Relaxed structures: Fe3Sn2 with Ni on 6 of 12 Fe sites

The cell and atoms relaxed within their starting symmetry. The learned potential PET-MAD chose the sites of any additives.

The crystal (Fe6Ni6Sn8), relaxed in r2SCAN:
{"group": "C2/m", "cell": {"a": 13.495, "b": 5.293, "c": 9.186, "beta": 103.13}, "sites": [["Fe", "4i", 0.0823, 0, 0.6839], ["Fe", "8j", 0.0779, 0.2373, 0.4484], ["Ni", "4i", 0.0836, 0.5, 0.1935], ["Ni", "8j", 0.0893, 0.2565, 0.9476], ["Sn", "4i", 0.0785, 0, 0.1818], ["Sn", "4i", 0.0887, 0.5, 0.7065], ["Sn", "4i", 0.2431, 0.5, 0.4157], ["Sn", "4i", 0.2484, 0, 0.9128]]}
